Relaxed crystal structures

CaSb2Te4 (R-3m), relaxed in HSE06+D3:
{"group": "R-3m", "cell": {"a": 4.265, "c": 40.758}, "sites": [["Ca", "3a", 0, 0, 0], ["Sb", "6c", 0, 0, 0.4275], ["Te", "6c", 0, 0, 0.1343], ["Te", "6c", 0, 0, 0.2871]]}

CaBi2Se4 (R-3m), relaxed in HSE06+D3:
{"group": "R-3m", "cell": {"a": 4.107, "c": 38.46}, "sites": [["Ca", "3a", 0, 0, 0], ["Bi", "6c", 0, 0, 0.4272], ["Se", "6c", 0, 0, 0.1336], ["Se", "6c", 0, 0, 0.2897]]}
